Relaxed structures: Fm-3m CaS(100) on I-42m Cu2CdSnS4(001)

2 cells of CaS(100) on 1 of Cu2CdSnS4(001), with [010] along [100]; the film is strained by −2.2% and −2.2% in the plane and +1.0% along its normal. The learned potential PET-MAD placed the film on the substrate, for up to three pairs of terminations. DFT then relaxed up to 6 Å on each side of the interface, with the rest of the substrate held and the rest of the film rigid, and the same atoms of each slab alone.

The interface (14 Ca, 5 Cd, 10 Cu, 34 S and 5 Sn atoms), relaxed in r2SCAN+rVV10:
68
Lattice="5.559 0 0 0 5.559 0 0 0 60.48" pbc="T T F"
Cu 0.001 2.786 7.798
S 4.006 1.345 7.877
S 1.565 4.215 7.877
Cd 0.002 0 9.383
Sn 2.784 2.78 9.412
S 1.438 1.434 10.939
S 4.131 4.121 10.939
Cu 0.003 2.775 12.114
Cu 2.784 5.553 12.111
S 4.217 1.342 13.311
S 1.342 4.217 13.311
Sn 0 0 14.831
Cd 2.78 2.78 14.831
S 1.342 1.342 16.35
S 4.217 4.217 16.35
Cu 2.78 0 17.545
Cu 0 2.78 17.545
S 4.122 1.437 18.739
S 1.437 4.122 18.739
Cd 0 0 20.259
Sn 2.78 2.78 20.259
S 1.437 1.437 21.779
S 4.122 4.122 21.779
Cu 2.78 0 22.973
Cu 0 2.78 22.973
S 4.217 1.342 24.168
S 1.342 4.217 24.168
Sn 0 0 25.687
Cd 2.78 2.78 25.687
S 1.342 1.342 27.207
S 4.217 4.217 27.207
Cu 0.004 2.78 28.396
Cu 2.769 5.546 28.396
S 4.11 1.442 29.567
S 1.442 4.107 29.592
Cd 5.556 0.012 31.068
Sn 2.803 2.776 31.121
S 1.411 1.442 32.579
S 4.04 4.23 32.608
Cu 0.294 3.212 33.377
S 1.039 3.918 35.423
Ca 1.127 1.129 35.513
S 3.904 1.179 35.53
Ca 3.811 3.961 35.527
S 1.082 1.138 38.35
Ca 3.861 1.153 38.336
Ca 1.053 3.916 38.356
S 3.833 3.933 38.356
Ca 1.067 1.145 41.204
S 3.847 1.145 41.204
S 1.067 3.925 41.204
Ca 3.847 3.925 41.204
S 1.067 1.145 44.074
Ca 3.847 1.145 44.074
Ca 1.067 3.925 44.074
S 3.847 3.925 44.074
Ca 1.067 1.145 46.943
S 3.847 1.145 46.943
S 1.067 3.925 46.943
Ca 3.847 3.925 46.943
S 1.072 1.147 49.786
Ca 3.853 1.147 49.818
Ca 1.073 3.926 49.818
S 3.851 3.926 49.786
Ca 1.072 1.145 52.603
Ca 3.851 3.925 52.603
S 3.851 1.146 52.689
S 1.072 3.926 52.689

The strained slab of Fm-3m CaS(100) alone (14 Ca and 14 S atoms), relaxed in r2SCAN+rVV10:
28
Lattice="5.559 0 0 0 5.559 0 0 0 30.24" pbc="T T F"
S 3.845 1.143 6.505
S 1.065 3.923 6.505
Ca 1.065 1.143 6.6
Ca 3.845 3.923 6.6
S 1.064 1.143 9.4
Ca 3.844 1.143 9.378
Ca 1.064 3.923 9.379
S 3.844 3.923 9.4
Ca 1.063 1.144 12.249
S 3.842 1.144 12.249
S 1.063 3.923 12.249
Ca 3.842 3.923 12.249
S 1.063 1.144 15.118
Ca 3.842 1.144 15.118
Ca 1.063 3.923 15.118
S 3.842 3.923 15.118
Ca 1.063 1.144 17.987
S 3.842 1.144 17.987
S 1.063 3.923 17.987
Ca 3.842 3.923 17.987
S 1.067 1.145 20.831
S 3.847 3.925 20.831
Ca 3.848 1.145 20.862
Ca 1.069 3.925 20.862
Ca 1.067 1.144 23.648
Ca 3.847 3.923 23.648
S 3.847 1.145 23.733
S 1.067 3.924 23.733
